Relaxed point defects in Cd11Si4O18F2 (P4mm)

Each is one defect in a periodic cell, named by the atoms that it adds and removes. Nearby atoms may have rearranged, and its site needn't be the most stable one. Unless it was free, the lattice is the bulk crystal's, which may come from another functional.

Si in place of one O atom (Cd22F4O35Si9, charge +4), loosely relaxed in r2SCAN:
70
Lattice="-6.9579 -6.9579 0 6.9579 -6.9579 0 0 -6.9579 9.5929" pbc="T T T"
Si 0.128 -10.537 0.035
Si -3.556 -6.852 0
Si -0.058 -3.55 0.026
Si 3.377 -7.029 0.08
Cd -2.236 -9.216 0.338
O 4.735 -6.961 0.916
O -4.848 -6.924 0.946
O -0.062 -4.879 0.915
O 0.016 -2.21 0.887
O 0.05 -11.824 0.986
O -0.08 -9.216 1.008
O -2.237 -7.068 0.966
O 2.076 -7.063 1.014
O -3.816 -10.687 1.073
O 3.501 -10.447 1.87
Cd 1.829 -12.122 2.241
Cd 1.847 -8.856 2.224
Cd 5.195 -8.75 2.184
Cd -5.276 -8.646 2.212
Cd -1.836 -5.153 2.185
Cd -1.656 -12.284 2.253
Cd 1.661 -5.286 2.274
Cd -1.423 -8.428 2.759
F -0.072 -14.015 2.889
F -0.029 -6.76 3.038
O -3.454 -12.596 3.698
O -5.617 -10.409 3.685
O 3.482 -12.592 3.815
O 5.653 -10.456 3.767
O -1.295 -10.424 3.763
O 1.35 -10.446 3.842
O -3.42 -8.275 3.752
O 3.49 -8.291 3.809
Cd -3.489 -10.459 4.485
Cd 3.527 -10.435 4.527
Si -3.487 -6.964 4.749
Si 3.475 -6.938 4.711
Si 0.035 -3.488 4.69
Si 0.013 -10.454 4.767
Cd -0.051 -13.969 5.023
Cd 0.029 -6.929 5.209
O 0.014 -16.099 5.69
O 2.129 -14.008 5.685
O -2.175 -13.883 5.71
O -0.059 -11.79 5.713
O 2.187 -6.896 5.735
O 0.077 -4.767 5.721
O 0.008 -9.139 5.77
O -2.19 -6.931 5.776
O -3.465 -10.406 6.629
Cd -1.8 -15.713 7.019
Cd 1.759 -15.797 7.124
Cd -1.874 -12.114 7.098
Cd -5.094 -12.047 7.132
Cd -1.845 -8.754 7.129
Cd 1.465 -12.489 7.159
Cd 5.293 -12.204 7.224
Cd 1.615 -8.551 7.299
F -0.095 -14.066 7.571
F -0.041 -6.946 7.608
O -1.138 -17.469 8.52
O -3.552 -15.091 8.492
O 3.418 -15.139 8.529
O -1.225 -10.448 8.493
O -3.456 -12.501 8.648
O 1.368 -10.623 8.61
O 1.436 -17.399 8.681
O 3.216 -12.558 8.692
Si 2.917 -10.979 9.088
Cd -3.373 -10.346 9.316

Si in place of one O atom (Cd22F4O35Si9, charge +6), loosely relaxed in r2SCAN:
70
Lattice="-6.9579 -6.9579 0 6.9579 -6.9579 0 0 -6.9579 9.5929" pbc="T T T"
Si 0.026 -3.48 0.042
O -4.834 -7.14 0.871
O -2.2 -6.78 0.942
O 2.126 -6.768 0.88
O 4.758 -7.131 0.954
O 0.053 -4.8 0.971
O 0.054 -2.16 0.972
O 0.053 -11.622 1.222
O 0.047 -9.248 1.214
O -3.278 -10.436 1.919
Cd -2.029 -12.333 2.13
Cd -2.031 -8.536 2.119
Cd -5.121 -8.887 2.184
Cd 1.837 -5.019 2.186
Si 0.318 -10.429 2.338
Cd 1.98 -12.741 2.428
Cd 5.484 -8.596 2.373
Cd 1.99 -8.125 2.437
Cd -1.477 -5.32 2.371
F -0.082 -13.649 3.031
O 1.76 -10.428 3.012
F -0.085 -7.23 3.027
O -0.781 -10.438 3.575
O 5.646 -10.437 3.73
O -3.456 -12.592 3.845
O 3.658 -12.604 3.822
O -5.647 -10.433 3.776
O -3.46 -8.276 3.832
O 3.665 -8.263 3.833
Cd -3.54 -10.432 4.551
Cd 3.547 -10.435 4.588
Si -0.008 -3.479 4.735
Si -3.397 -13.901 4.835
Si -3.401 -6.968 4.823
Si -0.219 -10.44 5.11
Cd 0.02 -13.976 5.195
Cd 0.023 -6.9 5.191
O -0.008 -16.107 5.749
O 2.195 -13.848 5.726
O 2.196 -7.023 5.734
O -0.004 -4.769 5.745
O -2.122 -13.872 5.849
O 0.016 -11.798 5.814
O 0.016 -9.08 5.812
O -2.124 -7 5.832
O -3.44 -10.42 6.67
O 3.484 -10.443 6.697
Cd -1.801 -15.764 7.122
Cd 1.842 -15.712 7.073
Cd -5.109 -12.104 7.061
Cd 5.167 -12.08 7.126
Cd 1.84 -12.207 7.3
Cd 1.824 -8.658 7.313
Cd -1.64 -12.348 7.483
Cd -1.671 -8.545 7.454
F 0.1 -13.903 7.621
F 0.078 -6.983 7.608
O -3.351 -15.223 8.62
O 3.383 -15.249 8.632
O -3.572 -12.584 8.617
O 3.612 -12.613 8.622
O 1.306 -10.438 8.6
O -1.308 -17.397 8.697
O 1.335 -17.395 8.663
O -1.302 -10.438 8.653
Cd -3.451 -10.438 9.122
Cd 3.453 -10.439 9.307
Si 0.021 -17.397 9.547
Si -3.492 -13.907 9.571
Si 3.468 -13.923 9.58

Si in place of one O atom (Cd22F4O35Si9, charge -2), loosely relaxed in r2SCAN:
70
Lattice="-6.9579 -6.9579 0 6.9579 -6.9579 0 0 -6.9579 9.5929" pbc="T T T"
Si 0.035 -10.44 0.09
Si 3.481 -7.012 0.125
Si -3.479 -6.913 0.11
Si -0.055 -3.481 0.139
O 0.021 -11.76 1.018
O 0.027 -9.126 1.026
O -4.797 -6.928 1.041
O -2.158 -6.928 1.035
O 2.161 -6.992 1.054
O 4.8 -7.003 1.053
O -0.035 -4.803 1.064
O -0.033 -2.164 1.07
O -3.484 -10.443 1.804
O 3.479 -10.442 1.957
Cd -1.808 -12.111 2.19
Cd -5.144 -8.768 2.204
Cd -1.807 -8.771 2.185
Cd 1.81 -5.148 2.208
Cd 1.725 -12.175 2.315
Cd 1.728 -8.707 2.32
Cd 5.213 -8.701 2.33
Cd -1.75 -5.231 2.322
F 0.002 -13.911 3.019
F -0.007 -6.969 3.016
O 3.469 -12.737 3.729
O 1.192 -10.44 3.738
O 5.779 -10.444 3.726
O 3.473 -8.148 3.736
O -3.47 -12.543 3.784
O -5.575 -10.433 3.81
O -1.367 -10.438 3.762
O -3.465 -8.339 3.771
Cd 3.499 -10.442 4.21
Cd -3.461 -10.438 4.546
Si -3.482 -7.036 4.749
Si -3.482 -13.85 4.755
Si -6.894 -10.439 4.762
Si -0.072 -10.44 4.753
Cd 0.001 -13.91 5.172
Cd -0.003 -6.966 5.169
O 2.168 -14.051 5.734
O -0.128 -11.746 5.742
O -0.122 -9.134 5.745
O -2.176 -7.064 5.745
O 2.166 -6.848 5.741
O 0.068 -16.089 5.755
O -2.176 -13.828 5.752
O 0.082 -4.791 5.751
Si 3.383 -10.473 6.543
O -3.478 -10.439 6.712
Cd -1.816 -15.705 7.161
Cd 1.806 -15.738 7.21
Cd 5.169 -12.162 7.192
Cd -5.15 -12.104 7.208
Cd -1.82 -12.1 7.219
Cd -1.824 -8.78 7.22
Cd 1.722 -8.703 7.247
Cd 1.712 -12.204 7.278
F 0.035 -13.876 7.61
F 0.007 -6.975 7.605
O -1.236 -17.392 8.689
O 1.347 -17.399 8.683
O 3.471 -15.27 8.702
O -3.476 -15.148 8.723
O 3.493 -12.688 8.746
O -3.484 -12.567 8.693
O -1.358 -10.438 8.72
O 1.221 -10.436 8.756
Cd 3.476 -10.438 9.25
Cd -3.491 -10.441 9.437

Si in place of one O atom (Cd22F4O35Si9, charge +3, atomic moments summing to 0.6 μB), loosely relaxed in r2SCAN:
70
Lattice="-6.9579 -6.9579 0 6.9579 -6.9579 0 0 -6.9579 9.5929" pbc="T T T"
Si 0.14 -10.625 0.004
Si 3.381 -6.984 0.124
Si -0.02 -3.532 0.076
O -0.1 -9.262 0.917
O -2.243 -7.094 0.873
O -4.855 -6.931 0.915
O 0.074 -11.869 1.007
O 2.067 -7.064 1.046
O 4.717 -6.984 1.001
O -0.063 -4.865 0.965
O -0.013 -2.204 0.961
O -3.844 -10.728 1.426
O 3.51 -10.446 1.819
Cd 1.85 -12.129 2.22
Cd 1.853 -8.879 2.211
Cd -5.269 -8.648 2.227
Cd -1.856 -5.15 2.178
Cd -1.66 -12.275 2.277
Cd 5.169 -8.767 2.277
Cd 1.611 -5.332 2.378
Cd -1.518 -8.529 2.559
F -0.067 -14.019 2.98
F -0.106 -6.863 2.995
O 3.478 -12.628 3.737
O -5.635 -10.392 3.747
O -1.313 -10.437 3.73
O -3.443 -8.311 3.682
O -3.461 -12.608 3.752
O 5.627 -10.467 3.813
O 1.334 -10.446 3.784
O 3.465 -8.315 3.865
Cd -3.491 -10.46 4.504
Cd 3.444 -10.537 4.702
Si 0.001 -10.445 4.719
Si -3.484 -7.004 4.672
Si 0.016 -3.482 4.731
Si 3.464 -6.949 4.752
Cd -0.041 -13.965 5.136
Cd 0.035 -6.938 5.163
O 2.165 -14.006 5.648
O -0.026 -11.759 5.691
O 0.002 -9.135 5.719
O -2.179 -6.969 5.675
O 0.09 -4.789 5.725
O -0.037 -16.112 5.769
O -2.188 -13.912 5.766
O 2.167 -6.883 5.764
Cd -2.187 -16.04 6.6
O -3.428 -10.364 6.649
Cd 1.794 -12.192 6.941
Cd 5.194 -12.196 7.07
Cd -5.027 -11.975 7.077
Cd -1.859 -8.747 7.098
Cd 1.671 -15.667 7.243
Cd -1.721 -12.196 7.215
Cd 1.51 -8.56 7.319
F 0.211 -13.749 7.578
F -0.187 -7.05 7.585
O -3.63 -14.997 8.373
O -1.075 -17.646 8.466
O 3.428 -15.051 8.528
O -1.136 -10.423 8.49
O 1.471 -17.404 8.688
O -3.43 -12.447 8.655
O 3.267 -12.456 8.842
O 1.469 -10.556 8.773
Cd -3.324 -10.285 9.274
Si 2.95 -10.942 9.438
Cd -2.133 -16.092 9.535
Si -3.585 -13.793 9.541

Si in place of one O atom (Cd22F4O35Si9, charge +5, atomic moments summing to 0.5 μB), loosely relaxed in r2SCAN:
70
Lattice="-6.9579 -6.9579 0 6.9579 -6.9579 0 0 -6.9579 9.5929" pbc="T T T"
Si 0.12 -10.436 0.038
O -4.802 -7.166 0.775
O 2.157 -6.752 0.792
O 4.785 -7.116 0.942
O -2.172 -6.807 0.928
O 0.018 -4.798 0.929
O 0.018 -2.166 0.936
O 0.116 -11.601 1.361
O 0.12 -9.273 1.363
O -3.306 -10.438 1.857
Cd -2.098 -12.345 2.131
Cd -5.18 -8.875 2.148
Cd -2.094 -8.529 2.126
Cd 1.777 -5.036 2.148
Cd 1.979 -12.745 2.327
Cd 5.398 -8.672 2.329
Cd 1.979 -8.127 2.344
Cd -1.561 -5.247 2.321
Si 0.136 -10.438 2.516
F -0.031 -13.78 2.99
F -0.04 -7.099 2.993
O -5.635 -10.437 3.747
O -1.051 -10.435 3.658
O 1.305 -10.436 3.673
O -3.558 -12.65 3.785
O 3.546 -12.551 3.813
O 5.672 -10.439 3.777
O 3.544 -8.323 3.832
O -3.56 -8.223 3.773
Cd -3.495 -10.435 4.458
Cd 3.604 -10.44 4.668
Si -3.446 -13.929 4.81
Si -6.917 -10.437 4.752
Si -3.444 -6.943 4.795
Si 0.101 -10.434 4.957
Cd 0.054 -13.949 5.179
Cd 0.056 -6.921 5.181
O -2.113 -13.877 5.736
O -2.113 -6.996 5.723
O 0.063 -16.104 5.763
O 2.213 -13.868 5.78
O 0.082 -11.77 5.789
O 0.084 -9.1 5.79
O 2.211 -6.997 5.796
O 0.067 -4.769 5.765
O -3.414 -10.423 6.579
O 3.622 -10.456 6.77
Cd 1.901 -15.766 7.097
Cd -1.706 -15.72 7.138
Cd -5.038 -12.035 7.082
Cd 5.26 -12.127 7.15
Cd -1.76 -8.702 7.242
Cd -1.737 -12.18 7.259
Cd 1.797 -12.244 7.338
Cd 1.758 -8.599 7.371
F 0.008 -13.898 7.587
F -0.025 -6.981 7.596
O -3.309 -15.193 8.548
O 3.444 -15.303 8.626
O 3.654 -12.638 8.565
O -3.509 -12.526 8.618
O -1.32 -10.436 8.613
O 1.318 -10.434 8.595
O -1.215 -17.39 8.798
O 1.45 -17.394 8.786
Cd 3.498 -10.435 9.229
Si -3.438 -13.886 9.512
Si 3.518 -13.947 9.524
Cd -3.363 -10.436 9.584
Si 0.001 -10.438 9.587

Si in place of one O atom (Cd22F4O35Si9, charge -1, atomic moments summing to 0.7 μB), loosely relaxed in r2SCAN:
70
Lattice="-6.9579 -6.9579 0 6.9579 -6.9579 0 0 -6.9579 9.5929" pbc="T T T"
Si 0.017 -10.44 0.094
Si 3.477 -6.987 0.115
Si -3.482 -6.94 0.096
Si -0.021 -3.481 0.111
O 0.009 -11.759 1.023
O 0.013 -9.127 1.031
O 2.16 -6.98 1.048
O 4.796 -6.985 1.043
O -4.796 -6.944 1.033
O -2.162 -6.945 1.023
O -0.014 -4.8 1.04
O -0.013 -2.168 1.048
O -3.486 -10.441 1.88
O 3.479 -10.443 1.916
Cd -1.798 -12.122 2.225
Cd -5.155 -8.758 2.23
Cd -1.797 -8.757 2.22
Cd 1.8 -5.159 2.233
Cd 1.727 -12.182 2.284
Cd 1.726 -8.701 2.291
Cd 5.221 -8.701 2.29
Cd -1.743 -5.229 2.281
F 0.002 -13.918 3.007
F -0.012 -6.96 3.004
O 3.476 -12.683 3.771
O -3.472 -12.569 3.795
O -5.613 -10.436 3.808
O -1.348 -10.437 3.779
O 1.23 -10.442 3.766
O 5.717 -10.444 3.771
O -3.469 -8.306 3.781
O 3.478 -8.194 3.768
Cd 3.478 -10.435 4.173
Cd -3.473 -10.435 4.527
Si -3.483 -13.871 4.769
Si -6.919 -10.441 4.776
Si -0.053 -10.441 4.767
Si -3.482 -7.011 4.766
Cd -0.005 -13.915 5.156
Cd -0.009 -6.962 5.153
O 2.162 -14.031 5.743
O -0.108 -11.751 5.75
O 2.161 -6.867 5.747
O 0.06 -16.088 5.763
O -2.175 -13.844 5.762
O -0.101 -9.13 5.752
O -2.175 -7.048 5.758
O 0.069 -4.794 5.762
Si 3.406 -10.477 6.512
O -3.481 -10.439 6.702
Cd -1.784 -15.689 7.176
Cd 1.806 -15.741 7.206
Cd 5.199 -12.183 7.215
Cd -5.149 -12.101 7.203
Cd -1.822 -12.102 7.207
Cd -1.824 -8.78 7.209
Cd 1.707 -8.677 7.232
Cd 1.696 -12.232 7.265
F 0.024 -13.889 7.606
F 0.006 -6.971 7.601
O -1.277 -17.391 8.708
O 1.323 -17.399 8.678
O -3.489 -15.197 8.718
O 3.472 -15.24 8.686
O -3.485 -12.596 8.676
O 3.476 -12.64 8.748
O -1.322 -10.438 8.69
O 1.28 -10.435 8.736
Cd 3.485 -10.438 9.345
Cd -3.482 -10.44 9.387

Si in place of one Cd atom (Cd21F4O36Si9, charge +2), loosely relaxed in r2SCAN:
70
Lattice="-6.9579 -6.9579 0 6.9579 -6.9579 0 0 -6.9579 9.5929" pbc="T T T"
Si -0.133 -10.444 0.062
Si -3.489 -7.091 0.061
Si 3.47 -6.836 0.072
Si 0.122 -3.487 0.074
O -0.045 -11.762 0.977
O -0.041 -9.126 0.976
O -4.802 -7.004 0.983
O -2.163 -7.003 0.964
O 2.155 -6.928 0.992
O 4.794 -6.931 0.978
O 0.03 -4.805 0.989
O 0.031 -2.168 0.988
O -3.48 -10.431 1.127
O 3.471 -10.447 1.738
Cd -1.787 -12.146 2.231
Cd 1.77 -12.143 2.175
Cd 1.773 -8.752 2.177
Cd -5.188 -8.742 2.241
Cd -1.791 -8.747 2.221
Cd 5.169 -8.747 2.177
Cd -1.794 -5.189 2.172
Cd 1.755 -5.201 2.257
F -0.015 -13.921 2.976
F -0.024 -6.974 2.977
O -3.488 -12.577 3.821
O 3.473 -12.602 3.814
O -5.618 -10.444 3.825
O -1.351 -10.444 3.811
O 1.315 -10.443 3.818
O 5.632 -10.443 3.815
O -3.485 -8.307 3.815
O 3.473 -8.284 3.817
Cd 3.476 -10.443 4.5
Cd -3.48 -10.44 4.673
Si -0.013 -10.443 4.767
Si -3.487 -6.968 4.768
Si 3.47 -6.96 4.772
Si -0.004 -3.484 4.773
Cd -0.012 -13.921 5.111
Cd -0.014 -6.964 5.111
O -0.015 -16.093 5.781
O -2.184 -13.926 5.783
O 2.162 -13.913 5.774
O -0.002 -11.748 5.777
O -0.004 -9.138 5.778
O -2.185 -6.957 5.781
O 2.16 -6.972 5.776
O -0.016 -4.792 5.779
O -3.481 -10.44 6.844
O 3.464 -10.451 7.112
Cd 1.746 -15.67 7.241
Cd -1.72 -15.631 7.245
Cd -5.212 -12.168 7.235
Cd -1.757 -12.166 7.246
Cd 1.731 -12.182 7.211
Cd 5.221 -12.194 7.228
Cd 1.718 -8.694 7.222
Cd -1.756 -8.711 7.253
F -0.01 -13.917 7.596
F -0.018 -6.966 7.593
O 1.084 -17.402 8.545
O 3.466 -15.007 8.55
O -3.492 -12.83 8.545
O -1.094 -10.443 8.554
O -1.598 -17.397 8.781
O -3.49 -15.515 8.782
O 3.471 -12.329 8.798
O 1.585 -10.442 8.798
Si 3.466 -10.447 9.022
Cd -3.489 -10.444 9.198
